Relaxed structures from a DFT study of Ga on Si's site at the Si core of the basal 90° Shockley partial in SiC (P63mc)

They can include metastable forms and reference structures, such as a clean host or a free molecule. Learned potentials proposed many of the starting structures, and made any amorphous part.

The defect in the dipole's cell (C448GaSi447, charge +1), relaxed in r2SCAN:
896
Lattice="19.5527 -20.1928 -1.5565 17.7566 20.1928 1.5522 0 0 12.3107" pbc="T T T"
Si 8.974 -2.385 -0.185
C 8.889 -5.502 -0.063
C 17.577 -17.963 -0.011
Si 19.373 -17.339 -0.007
C 19.455 -15.448 -0.009
Si 15.945 -14.786 -0.01
Si 21.245 -14.823 -0.01
C 15.972 -12.9 -0.011
C 21.283 -12.922 -0.013
Si 14.208 -12.269 -0.011
Si 19.513 -12.287 -0.011
Si 24.853 -12.312 -0.019
C 14.204 -10.398 -0.012
C 19.519 -10.396 -0.011
C 24.864 -10.401 -0.014
Si 12.429 -9.786 -0.014
Si 17.742 -9.764 -0.01
Si 23.081 -9.761 -0.012
Si 28.432 -9.762 -0.015
C 12.41 -7.914 -0.019
C 17.718 -7.873 -0.01
C 23.069 -7.853 -0.009
C 28.44 -7.833 -0.009
Si 8.882 -7.35 -0.035
Si 14.17 -7.28 -0.012
Si 19.487 -7.243 -0.009
Si 24.85 -7.209 -0.008
Si 30.233 -7.21 -0.017
C 14.128 -5.404 -0.008
C 19.432 -5.352 -0.007
C 24.814 -5.306 -0.005
C 30.261 -5.296 -0.023
Si 10.643 -4.885 -0.019
Si 5.408 -4.811 -0.021
Si 15.873 -4.748 -0.006
Si 21.197 -4.712 -0.008
Si 32.08 -4.692 -0.013
Si 26.598 -4.629 0.016
C 10.652 -3.055 -0.008
C 5.49 -2.925 -0.018
C 15.774 -2.856 0.002
C 21.083 -2.814 -0.011
C 32.183 -2.783 -0.026
C 26.481 -2.736 -0.003
Si 13.988 -2.253 0.004
Si 3.79 -2.238 0.012
Si 19.265 -2.202 -0.004
Si 24.648 -2.154 -0.003
Si 30.391 -2.126 -0.018
C 13.787 -0.366 0.028
C 19.062 -0.314 -0.001
C 36.002 -0.303 -0.001
C 4.053 -0.345 0.072
Si 5.933 0.244 0.124
Si 11.992 0.229 0.072
Si 27.229 0.558 0.331
Si 9.406 0.205 1.202
C 8.071 -3.027 1.363
Si 25.066 0.526 1.44
C 8.969 2.095 1.413
C 20.23 -17.98 1.535
C 22.119 -15.467 1.53
C 16.807 -15.429 1.529
Si 23.921 -14.852 1.522
Si 18.587 -14.805 1.529
C 13.326 -12.879 1.529
C 18.623 -12.911 1.528
C 23.953 -12.941 1.522
Si 16.858 -12.277 1.528
Si 22.178 -12.297 1.526
C 11.549 -10.407 1.526
C 16.859 -10.396 1.528
C 22.188 -10.399 1.527
C 27.539 -10.411 1.523
Si 9.772 -9.803 1.523
Si 15.084 -9.773 1.527
Si 20.407 -9.764 1.529
Si 25.76 -9.757 1.525
C 9.764 -7.94 1.511
C 15.061 -7.891 1.526
C 20.387 -7.865 1.53
C 25.759 -7.836 1.529
Si 11.528 -7.322 1.526
Si 16.822 -7.255 1.529
Si 22.163 -7.232 1.53
Si 27.546 -7.182 1.534
C 6.256 -5.455 1.516
C 11.508 -5.462 1.529
C 16.77 -5.37 1.532
C 22.111 -5.336 1.532
C 27.55 -5.258 1.544
Si 8.029 -4.875 1.457
Si 13.24 -4.785 1.53
Si 18.524 -4.728 1.532
Si 23.886 -4.689 1.533
Si 29.392 -4.647 1.532
C 2.888 -2.87 1.542
C 13.167 -2.895 1.542
C 18.412 -2.833 1.535
C 23.772 -2.789 1.534
C 29.561 -2.78 1.529
Si 6.372 -2.357 1.527
Si 11.396 -2.31 1.526
Si 16.609 -2.217 1.542
Si 21.941 -2.187 1.533
Si 33.117 -2.181 1.53
C 21.706 -0.297 1.53
C 33.346 -0.28 1.513
Si 19.898 0.328 1.54
Si 35.162 0.341 1.532
Si 29.949 0.434 1.511
C 19.731 2.219 1.542
Si 5.183 2.797 1.545
Si 10.754 2.757 1.516
Si 16.156 2.822 1.546
Si 21.471 2.868 1.541
Si 31.871 2.914 1.542
C 5.249 4.696 1.536
C 10.689 4.659 1.531
C 16.07 4.712 1.543
C 21.4 4.749 1.545
C 31.927 4.791 1.543
Si 7.057 5.307 1.509
Si 12.47 5.315 1.54
Si 17.839 5.356 1.543
Si 23.147 5.407 1.55
Si 28.429 5.467 1.547
C 7.077 7.228 1.527
C 12.444 7.226 1.541
C 17.8 7.25 1.543
C 23.12 7.283 1.546
C 28.427 7.326 1.543
Si 10.654 7.853 1.538
Si 16.013 7.87 1.543
Si 21.342 7.889 1.544
Si 26.651 7.922 1.547
C 10.657 9.771 1.542
C 16.007 9.765 1.544
C 21.329 9.766 1.543
C 26.644 9.779 1.538
Si 14.229 10.401 1.544
Si 19.557 10.397 1.544
Si 24.867 10.386 1.54
C 14.251 12.309 1.547
C 19.572 12.287 1.545
C 24.865 12.252 1.535
Si 16.039 12.929 1.547
Si 21.347 12.9 1.542
C 16.095 14.825 1.55
C 21.389 14.781 1.544
Ga 27.635 -2.121 1.59
C 11.156 -0.42 1.593
C 1.342 -0.317 1.553
C 16.397 -0.331 1.56
Si 3.153 0.303 1.569
Si 14.572 0.285 1.584
C 3.353 2.194 1.552
C 14.385 2.178 1.551
C 30.102 2.314 1.553
C 24.926 2.372 1.553
Si 26.671 3.003 1.593
C 26.668 4.85 1.57
Si 17.891 15.449 1.55
C 18.004 17.347 1.556
Si 16.256 17.992 1.553
C 28.198 -0.153 1.692
C 6.745 -0.522 1.759
C 8.277 -0.526 2.472
Si 8.808 -2.356 2.906
Si 8.882 -7.337 3.045
C 8.877 -5.478 3.02
Si 10.617 -4.829 3.05
C 24.411 -0.251 3.011
C 30.781 -0.246 3.025
Si 7.943 2.719 2.972
C 7.955 4.641 3.026
C 17.574 -17.963 3.068
Si 19.37 -17.339 3.071
C 19.452 -15.448 3.068
Si 15.952 -14.777 3.068
Si 21.243 -14.822 3.067
C 15.976 -12.896 3.068
C 21.281 -12.922 3.065
Si 14.21 -12.271 3.069
Si 19.512 -12.287 3.067
Si 24.855 -12.314 3.058
C 14.206 -10.401 3.067
C 19.518 -10.397 3.068
C 24.865 -10.402 3.064
Si 12.432 -9.79 3.064
Si 17.741 -9.765 3.068
Si 23.082 -9.761 3.066
Si 28.431 -9.762 3.063
C 12.417 -7.924 3.06
C 17.717 -7.874 3.068
C 23.07 -7.853 3.068
C 28.44 -7.833 3.072
Si 14.172 -7.281 3.063
Si 19.486 -7.244 3.069
Si 24.852 -7.209 3.068
Si 30.233 -7.21 3.076
C 14.131 -5.405 3.065
C 19.431 -5.353 3.072
C 24.817 -5.306 3.07
C 30.262 -5.297 3.086
Si 5.409 -4.817 3.065
Si 15.872 -4.746 3.071
Si 21.195 -4.713 3.071
Si 32.084 -4.698 3.076
Si 26.603 -4.627 3.084
C 5.495 -2.939 3.074
C 10.575 -2.935 3.057
C 15.77 -2.852 3.079
C 21.078 -2.818 3.072
C 32.195 -2.795 3.089
Si 3.785 -2.248 3.082
Si 13.979 -2.247 3.086
Si 19.263 -2.203 3.075
Si 24.674 -2.152 3.06
Si 30.412 -2.136 3.061
C 13.702 -0.365 3.141
C 3.971 -0.35 3.111
C 19.056 -0.316 3.075
C 35.998 -0.301 3.079
Si 5.766 0.241 3.147
Si 0.505 0.322 3.096
Si 17.25 0.311 3.087
Si 22.548 0.359 3.054
Si 32.56 0.377 3.062
C 6.068 2.131 3.068
C 11.664 2.12 3.087
C 17.075 2.204 3.083
C 22.361 2.246 3.081
C 32.709 2.263 3.08
C 27.529 2.389 3.15
Si 2.489 2.831 3.094
Si 13.455 2.783 3.09
Si 18.827 2.844 3.08
Si 24.074 2.933 3.103
Si 34.491 2.878 3.079
Si 29.285 3.009 3.088
C 13.379 4.681 3.081
C 18.744 4.73 3.081
C 24.035 4.8 3.098
C 29.301 4.855 3.083
Si 9.76 5.278 3.065
Si 15.158 5.335 3.083
Si 20.501 5.375 3.083
Si 31.074 5.444 3.082
Si 25.783 5.452 3.105
C 9.758 7.207 3.075
C 15.123 7.238 3.082
C 20.465 7.262 3.083
C 25.771 7.314 3.089
Si 7.978 7.861 3.07
Si 13.333 7.86 3.082
Si 18.683 7.879 3.082
Si 23.994 7.907 3.085
Si 29.311 7.926 3.082
C 13.332 9.766 3.083
C 18.673 9.765 3.082
C 23.983 9.771 3.08
Si 11.552 10.417 3.081
Si 16.898 10.399 3.083
Si 22.21 10.392 3.081
C 11.568 12.341 3.085
C 16.918 12.298 3.085
C 22.216 12.271 3.081
Si 18.699 12.918 3.085
Si 23.989 12.87 3.074
Si 13.364 12.95 3.085
C 18.753 14.809 3.087
C 13.41 14.854 3.087
Si 20.539 15.428 3.085
Si 15.22 15.466 3.088
C 15.33 17.368 3.09
Si 18.911 17.979 3.096
C 26.49 -2.735 3.154
Si 11.822 0.221 3.188
Si 27.854 0.585 3.397
Si 8.34 0.214 4.294
C 8.057 -3.006 4.496
Si 30.004 0.544 4.512
C 8.797 2.081 4.503
C 20.229 -17.978 4.609
Si 22.039 -17.359 4.612
C 22.119 -15.465 4.605
C 16.804 -15.433 4.607
Si 18.586 -14.807 4.608
Si 23.92 -14.85 4.597
C 13.323 -12.886 4.607
C 18.622 -12.913 4.607
C 23.953 -12.94 4.597
Si 16.858 -12.278 4.608
Si 22.178 -12.297 4.603
C 11.549 -10.407 4.603
C 16.858 -10.396 4.607
C 22.189 -10.397 4.606
C 27.538 -10.412 4.599
Si 9.773 -9.804 4.598
Si 15.084 -9.771 4.605
Si 20.408 -9.762 4.606
Si 25.759 -9.758 4.603
C 9.765 -7.942 4.584
C 15.06 -7.889 4.605
C 20.389 -7.862 4.608
C 25.758 -7.835 4.608
Si 11.527 -7.319 4.589
Si 16.822 -7.255 4.607
Si 22.166 -7.228 4.607
Si 27.543 -7.186 4.613
C 6.257 -5.461 4.598
C 11.506 -5.456 4.582
C 16.769 -5.37 4.61
C 22.118 -5.33 4.61
C 27.533 -5.256 4.626
Si 8.02 -4.866 4.556
Si 13.247 -4.796 4.604
Si 18.523 -4.728 4.611
Si 23.895 -4.678 4.607
Si 29.335 -4.618 4.606
C 2.89 -2.865 4.622
C 13.181 -2.917 4.614
C 18.41 -2.834 4.614
C 23.785 -2.771 4.611
C 29.334 -2.64 4.6
Si 11.415 -2.363 4.627
Si 6.377 -2.298 4.609
Si 16.61 -2.217 4.618
Si 21.942 -2.183 4.61
Si 33.132 -2.18 4.613
C 1.357 -0.317 4.643
C 16.409 -0.331 4.625
C 21.704 -0.296 4.588
C 33.353 -0.281 4.609
Si 14.597 0.288 4.641
Si 19.894 0.329 4.607
Si 35.162 0.341 4.618
Si 25.12 0.396 4.592
C 3.367 2.188 4.636
C 14.401 2.18 4.624
C 19.726 2.22 4.618
C 24.963 2.288 4.631
C 30.135 2.387 4.624
Si 10.685 2.685 4.599
Si 5.203 2.782 4.629
Si 16.163 2.825 4.622
Si 21.464 2.868 4.618
Si 31.897 2.943 4.622
C 10.656 4.619 4.611
C 5.256 4.686 4.616
C 16.075 4.714 4.62
C 21.397 4.751 4.621
C 26.664 4.841 4.648
C 31.939 4.81 4.621
Si 7.064 5.293 4.588
Si 12.453 5.295 4.617
Si 17.841 5.357 4.62
Si 23.141 5.418 4.626
Si 28.427 5.456 4.631
C 7.08 7.22 4.604
C 12.436 7.215 4.618
C 17.801 7.251 4.621
C 23.117 7.29 4.623
C 28.427 7.32 4.623
Si 10.652 7.854 4.615
Si 16.014 7.87 4.62
Si 21.339 7.892 4.622
Si 26.652 7.92 4.626
C 10.657 9.771 4.619
C 16.007 9.765 4.621
C 21.328 9.767 4.62
C 26.643 9.777 4.616
Si 14.229 10.404 4.621
Si 19.556 10.397 4.621
Si 24.868 10.388 4.617
C 14.251 12.312 4.623
C 19.571 12.287 4.623
C 24.866 12.256 4.612
Si 16.039 12.93 4.624
Si 21.346 12.899 4.621
C 16.095 14.826 4.626
C 21.388 14.78 4.622
Si 17.891 15.451 4.627
C 18.003 17.35 4.634
Si 16.254 17.993 4.632
Si 27.369 -2.094 4.657
C 6.594 -0.402 4.689
Si 3.18 0.298 4.669
Si 26.668 2.988 4.673
C 11.026 -0.533 4.837
C 26.914 -0.23 4.759
C 9.483 -0.554 5.513
Si 8.974 -2.385 5.971
C 17.577 -17.964 6.144
Si 19.373 -17.34 6.148
C 19.454 -15.449 6.146
Si 15.942 -14.79 6.146
Si 21.245 -14.823 6.145
C 15.97 -12.903 6.145
C 21.283 -12.922 6.143
Si 14.207 -12.27 6.144
Si 19.513 -12.287 6.144
Si 24.853 -12.312 6.136
C 14.204 -10.399 6.143
C 19.519 -10.396 6.145
C 24.864 -10.401 6.142
Si 12.429 -9.786 6.141
Si 17.742 -9.764 6.145
Si 23.083 -9.758 6.144
Si 28.432 -9.765 6.14
C 12.41 -7.914 6.137
C 17.718 -7.873 6.146
C 23.074 -7.847 6.146
C 28.441 -7.837 6.147
Si 8.882 -7.35 6.12
Si 14.17 -7.28 6.144
Si 19.487 -7.242 6.147
Si 24.857 -7.203 6.146
Si 30.233 -7.212 6.139
C 8.889 -5.502 6.093
C 14.128 -5.404 6.147
C 19.432 -5.352 6.149
C 30.259 -5.292 6.136
Si 10.643 -4.885 6.136
Si 5.408 -4.811 6.134
Si 15.872 -4.747 6.149
Si 21.196 -4.711 6.148
Si 32.08 -4.696 6.144
C 10.652 -3.055 6.147
C 5.49 -2.925 6.137
C 21.077 -2.813 6.149
C 32.162 -2.785 6.141
Si 30.371 -2.126 6.124
C 24.267 -0.261 6.105
C 30.646 -0.225 6.09
Si 22.499 0.356 6.133
Si 32.51 0.375 6.132
C 11.691 2.121 6.143
Si 7.954 2.723 6.091
C 7.958 4.644 6.126
Si 9.76 5.282 6.145
Si 7.978 7.861 6.146
C 24.827 -5.288 6.152
Si 26.619 -4.626 6.182
C 15.773 -2.856 6.157
C 26.568 -2.681 6.248
Si 13.988 -2.253 6.159
Si 3.79 -2.238 6.167
Si 19.261 -2.201 6.152
Si 24.647 -2.133 6.166
C 13.787 -0.366 6.184
C 4.054 -0.346 6.228
C 19.06 -0.313 6.155
C 36.003 -0.303 6.153
Si 11.992 0.229 6.227
Si 0.499 0.324 6.17
Si 17.242 0.311 6.167
C 6.099 2.14 6.184
C 17.072 2.204 6.163
C 22.352 2.247 6.154
C 32.698 2.258 6.158
C 27.518 2.359 6.221
Si 13.467 2.795 6.154
Si 18.827 2.842 6.16
Si 24.068 2.938 6.153
Si 34.486 2.873 6.16
Si 29.271 2.96 6.179
C 13.384 4.688 6.156
C 18.744 4.729 6.16
C 24.031 4.803 6.159
C 29.295 4.825 6.168
Si 15.161 5.338 6.157
Si 20.501 5.375 6.161
Si 31.066 5.433 6.161
Si 25.782 5.451 6.179
C 9.759 7.209 6.152
C 15.125 7.24 6.159
C 20.465 7.262 6.161
C 25.77 7.313 6.167
Si 13.334 7.858 6.156
Si 18.683 7.879 6.16
Si 23.993 7.907 6.163
Si 29.311 7.926 6.16
C 13.334 9.764 6.158
C 18.672 9.765 6.16
C 23.983 9.771 6.157
Si 11.555 10.411 6.159
Si 16.898 10.399 6.161
Si 22.21 10.392 6.159
C 11.574 12.329 6.164
C 16.918 12.298 6.162
C 22.217 12.271 6.158
Si 13.368 12.946 6.164
Si 18.699 12.919 6.162
Si 23.99 12.868 6.153
C 13.417 14.848 6.168
C 18.753 14.81 6.165
Si 20.539 15.43 6.164
Si 15.225 15.464 6.168
C 15.338 17.365 6.174
Si 18.913 17.979 6.176
Si 5.933 0.244 6.279
Si 27.192 0.548 6.503
Si 9.406 0.205 7.358
C 8.072 -3.027 7.518
Si 8.029 -4.875 7.613
Si 25.07 0.535 7.578
C 8.969 2.095 7.569
C 20.231 -17.98 7.69
C 22.12 -15.467 7.685
C 16.806 -15.431 7.684
Si 23.921 -14.852 7.678
Si 18.587 -14.806 7.684
C 13.326 -12.88 7.684
C 18.622 -12.912 7.683
C 23.953 -12.941 7.677
Si 16.858 -12.278 7.683
Si 22.179 -12.296 7.681
C 11.549 -10.407 7.681
C 16.859 -10.397 7.682
C 22.189 -10.396 7.683
C 27.539 -10.412 7.678
Si 9.772 -9.803 7.679
Si 15.084 -9.773 7.682
Si 20.408 -9.763 7.684
Si 25.759 -9.758 7.68
C 9.764 -7.94 7.666
C 15.061 -7.891 7.681
C 20.389 -7.863 7.685
C 25.76 -7.835 7.685
Si 11.528 -7.321 7.681
Si 16.822 -7.255 7.684
Si 22.165 -7.229 7.685
Si 27.548 -7.195 7.689
C 6.256 -5.455 7.671
C 11.508 -5.462 7.685
C 16.769 -5.371 7.688
C 22.116 -5.332 7.687
C 27.555 -5.272 7.699
Si 13.24 -4.785 7.685
Si 18.523 -4.727 7.688
Si 23.889 -4.682 7.688
Si 29.382 -4.665 7.688
C 2.889 -2.871 7.697
C 13.167 -2.895 7.697
C 18.408 -2.833 7.691
C 23.774 -2.783 7.689
C 29.451 -2.761 7.689
Si 6.372 -2.357 7.682
Si 11.396 -2.309 7.682
Si 16.608 -2.217 7.698
Si 21.936 -2.182 7.688
Si 33.113 -2.181 7.686
C 11.156 -0.42 7.748
C 1.343 -0.317 7.708
C 16.396 -0.331 7.716
C 21.704 -0.295 7.685
C 33.351 -0.283 7.666
Si 3.153 0.303 7.724
Si 14.572 0.286 7.74
Si 19.897 0.329 7.695
Si 35.163 0.339 7.686
Si 29.934 0.403 7.678
C 3.353 2.194 7.707
C 14.385 2.178 7.706
C 19.73 2.22 7.698
C 30.087 2.291 7.712
C 24.919 2.382 7.707
Si 5.184 2.797 7.7
Si 10.754 2.757 7.671
Si 16.156 2.822 7.702
Si 21.469 2.868 7.696
Si 31.863 2.902 7.701
C 5.249 4.696 7.691
C 10.689 4.659 7.686
C 16.07 4.712 7.698
C 21.399 4.75 7.7
C 26.667 4.849 7.726
C 31.922 4.783 7.699
Si 7.057 5.307 7.664
Si 12.47 5.315 7.695
Si 17.839 5.356 7.698
Si 23.146 5.408 7.705
Si 28.427 5.466 7.703
C 7.077 7.228 7.682
C 12.445 7.226 7.696
C 17.8 7.25 7.699
C 23.12 7.284 7.702
C 28.426 7.326 7.698
Si 10.655 7.852 7.693
Si 16.013 7.87 7.699
Si 21.341 7.889 7.7
Si 26.651 7.923 7.702
C 10.658 9.77 7.697
C 16.007 9.765 7.699
C 21.329 9.766 7.698
C 26.644 9.78 7.693
Si 14.229 10.401 7.699
Si 19.557 10.397 7.699
Si 24.867 10.387 7.695
C 14.251 12.309 7.702
C 19.572 12.287 7.7
C 24.865 12.252 7.69
Si 16.04 12.928 7.702
Si 21.347 12.9 7.698
C 16.096 14.824 7.706
C 21.389 14.781 7.699
Si 17.892 15.449 7.706
C 18.005 17.347 7.713
Si 16.257 17.992 7.711
Si 27.653 -2.109 7.751
Si 26.666 3 7.752
C 6.745 -0.522 7.914
C 28.161 -0.242 7.863
C 8.277 -0.526 8.627
Si 8.808 -2.356 9.061
Si 7.943 2.719 9.127
C 17.575 -17.963 9.222
Si 19.37 -17.339 9.226
C 19.453 -15.448 9.223
Si 15.953 -14.777 9.223
Si 21.243 -14.822 9.222
C 15.976 -12.895 9.223
C 21.281 -12.921 9.22
Si 14.21 -12.271 9.223
Si 19.512 -12.287 9.222
Si 24.855 -12.314 9.214
C 14.206 -10.401 9.222
C 19.518 -10.396 9.222
C 24.865 -10.402 9.219
Si 12.432 -9.79 9.22
Si 17.741 -9.765 9.222
Si 23.084 -9.759 9.221
Si 28.432 -9.765 9.219
C 12.417 -7.924 9.215
C 17.717 -7.874 9.223
C 23.074 -7.848 9.223
C 28.441 -7.837 9.228
Si 8.882 -7.337 9.201
Si 14.172 -7.281 9.219
Si 19.486 -7.243 9.224
Si 24.857 -7.205 9.224
Si 30.233 -7.212 9.231
C 8.877 -5.478 9.176
C 14.131 -5.405 9.22
C 19.431 -5.353 9.226
C 24.828 -5.291 9.224
C 30.261 -5.292 9.239
Si 5.409 -4.817 9.221
Si 10.617 -4.829 9.205
Si 15.872 -4.746 9.227
Si 21.195 -4.712 9.226
Si 32.085 -4.702 9.231
Si 26.62 -4.63 9.228
C 5.496 -2.939 9.229
C 10.575 -2.935 9.212
C 15.769 -2.852 9.234
C 21.075 -2.817 9.224
C 32.178 -2.8 9.235
C 26.571 -2.689 9.215
Si 3.785 -2.248 9.237
Si 13.979 -2.247 9.242
Si 19.261 -2.202 9.229
Si 24.679 -2.134 9.199
Si 30.4 -2.128 9.233
C 19.058 -0.315 9.231
C 30.795 -0.251 9.179
C 36 -0.302 9.233
C 24.413 -0.242 9.159
Si 17.251 0.312 9.243
Si 22.553 0.361 9.206
Si 32.562 0.369 9.216
C 6.068 2.131 9.223
C 11.664 2.12 9.242
C 17.075 2.204 9.239
C 22.359 2.247 9.236
C 32.708 2.259 9.234
Si 2.489 2.831 9.249
Si 13.455 2.783 9.246
Si 18.828 2.844 9.235
Si 34.489 2.875 9.234
Si 29.282 3.004 9.245
C 7.955 4.641 9.182
C 13.379 4.681 9.236
C 18.744 4.73 9.237
C 29.301 4.852 9.237
Si 9.76 5.278 9.221
Si 15.158 5.335 9.238
Si 20.501 5.375 9.238
Si 31.072 5.442 9.237
C 9.758 7.206 9.231
C 15.123 7.238 9.238
C 20.465 7.262 9.238
C 25.77 7.315 9.244
Si 7.978 7.86 9.225
Si 13.333 7.859 9.237
Si 18.683 7.879 9.237
Si 23.993 7.908 9.24
Si 29.311 7.926 9.237
C 13.332 9.766 9.239
C 18.673 9.765 9.238
C 23.983 9.772 9.235
Si 11.553 10.416 9.237
Si 16.898 10.399 9.238
Si 22.21 10.392 9.236
C 11.568 12.341 9.241
C 16.919 12.297 9.24
C 22.216 12.271 9.236
Si 13.366 12.948 9.24
Si 18.699 12.918 9.24
Si 23.989 12.871 9.229
C 18.754 14.808 9.243
C 13.411 14.851 9.242
Si 20.539 15.428 9.24
Si 15.221 15.465 9.244
C 15.326 17.367 9.246
C 13.701 -0.365 9.296
C 3.971 -0.35 9.267
Si 5.766 0.241 9.303
Si 11.821 0.221 9.343
Si 0.506 0.322 9.25
C 27.53 2.376 9.297
Si 24.071 2.934 9.256
C 24.033 4.802 9.254
Si 25.782 5.453 9.258
Si 18.913 17.979 9.251
Si 27.861 0.57 9.577
Si 8.34 0.214 10.449
C 9.765 -7.942 10.739
Si 11.527 -7.319 10.745
C 11.506 -5.456 10.738
Si 8.02 -4.866 10.712
C 8.057 -3.006 10.652
C 23.788 -2.77 10.746
C 21.713 -0.296 10.743
Si 25.122 0.394 10.747
Si 29.994 0.544 10.657
C 8.797 2.081 10.659
Si 7.064 5.293 10.744
C 20.229 -17.978 10.764
Si 22.039 -17.358 10.767
C 22.119 -15.465 10.76
C 16.806 -15.431 10.762
Si 18.587 -14.806 10.763
Si 23.92 -14.85 10.753
C 13.324 -12.883 10.762
C 18.623 -12.912 10.762
C 23.953 -12.94 10.753
Si 16.859 -12.277 10.762
Si 22.178 -12.297 10.758
C 11.549 -10.407 10.759
C 16.859 -10.396 10.762
C 22.189 -10.397 10.759
C 27.538 -10.412 10.755
Si 9.773 -9.804 10.753
Si 15.084 -9.771 10.76
Si 20.408 -9.762 10.761
Si 25.759 -9.758 10.758
C 15.06 -7.889 10.76
C 20.389 -7.862 10.762
C 25.758 -7.836 10.763
Si 16.822 -7.255 10.762
Si 22.166 -7.228 10.763
Si 27.543 -7.186 10.766
C 6.257 -5.461 10.753
C 16.769 -5.37 10.765
C 22.118 -5.33 10.763
C 27.532 -5.257 10.774
Si 13.247 -4.796 10.759
Si 18.523 -4.728 10.766
Si 23.895 -4.678 10.762
Si 29.335 -4.617 10.768
C 2.89 -2.865 10.777
C 13.181 -2.917 10.769
C 18.41 -2.834 10.769
C 29.333 -2.637 10.768
Si 11.414 -2.363 10.782
Si 6.376 -2.298 10.765
Si 16.61 -2.218 10.773
Si 21.945 -2.183 10.756
Si 33.135 -2.18 10.763
Si 27.364 -2.095 10.821
C 6.593 -0.402 10.844
C 1.356 -0.317 10.799
C 16.41 -0.331 10.78
C 33.359 -0.282 10.762
Si 3.18 0.298 10.824
Si 14.597 0.287 10.797
Si 19.898 0.329 10.763
Si 35.163 0.34 10.773
C 3.367 2.188 10.791
C 14.401 2.18 10.779
C 19.727 2.219 10.774
C 24.963 2.287 10.783
C 30.139 2.39 10.777
Si 10.685 2.685 10.755
Si 5.203 2.782 10.784
Si 16.163 2.825 10.777
Si 21.466 2.867 10.773
Si 31.897 2.943 10.775
Si 26.668 2.988 10.82
C 10.656 4.619 10.766
C 5.256 4.686 10.771
C 16.075 4.714 10.776
C 21.397 4.75 10.777
C 26.664 4.841 10.798
C 31.94 4.811 10.775
Si 12.453 5.295 10.772
Si 17.841 5.357 10.776
Si 23.142 5.418 10.782
Si 28.427 5.457 10.784
C 7.08 7.22 10.76
C 12.437 7.215 10.774
C 17.801 7.251 10.776
C 23.117 7.29 10.779
C 28.427 7.321 10.778
Si 10.653 7.853 10.77
Si 16.014 7.87 10.776
Si 21.339 7.892 10.777
Si 26.652 7.921 10.78
C 10.658 9.77 10.774
C 16.008 9.765 10.777
C 21.328 9.767 10.776
C 26.643 9.777 10.771
Si 14.23 10.403 10.777
Si 19.556 10.397 10.777
Si 24.868 10.388 10.772
C 14.251 12.311 10.778
C 19.571 12.287 10.778
C 24.866 12.257 10.767
Si 16.04 12.929 10.779
Si 21.346 12.899 10.776
C 16.096 14.825 10.781
C 21.388 14.779 10.777
Si 17.892 15.45 10.782
C 18.005 17.35 10.788
Si 16.256 17.992 10.785
C 26.896 -0.236 10.922
C 11.026 -0.533 10.992
C 9.483 -0.554 11.669
C 30.656 -0.218 12.24
Si 7.954 2.723 12.246
C 24.28 -0.267 12.265
Si 0.498 0.324 12.326
Si 17.244 0.311 12.323
Si 22.505 0.356 12.294
Si 32.51 0.377 12.283
C 6.099 2.14 12.34
C 11.691 2.121 12.298
C 17.072 2.203 12.319
C 22.355 2.246 12.31
C 32.703 2.261 12.312
Si 13.467 2.795 12.309
Si 18.827 2.842 12.316
Si 24.072 2.934 12.306
Si 34.488 2.874 12.314
Si 29.276 2.967 12.329
C 7.958 4.644 12.281
C 13.384 4.688 12.312
C 18.744 4.728 12.315
C 24.034 4.8 12.315
C 29.296 4.831 12.322
Si 9.76 5.282 12.3
Si 15.161 5.338 12.313
Si 20.501 5.374 12.316
Si 25.784 5.45 12.332
Si 31.068 5.436 12.315
C 9.759 7.209 12.308
C 15.125 7.24 12.314
C 20.465 7.262 12.316
C 25.771 7.313 12.321
Si 7.978 7.861 12.302
Si 13.334 7.858 12.312
Si 18.683 7.879 12.316
Si 23.994 7.907 12.318
Si 29.312 7.927 12.315
C 13.334 9.764 12.314
C 18.673 9.765 12.316
C 23.984 9.771 12.312
Si 11.555 10.411 12.314
Si 16.898 10.399 12.316
Si 22.21 10.392 12.314
C 11.574 12.329 12.318
C 16.918 12.298 12.318
C 22.217 12.27 12.314
Si 13.368 12.946 12.319
Si 18.699 12.919 12.317
Si 23.99 12.868 12.308
C 13.418 14.847 12.322
C 18.753 14.81 12.32
Si 20.539 15.43 12.319
Si 15.225 15.464 12.321
C 15.34 17.364 12.322
Si 18.913 17.979 12.331
C 27.518 2.371 12.364
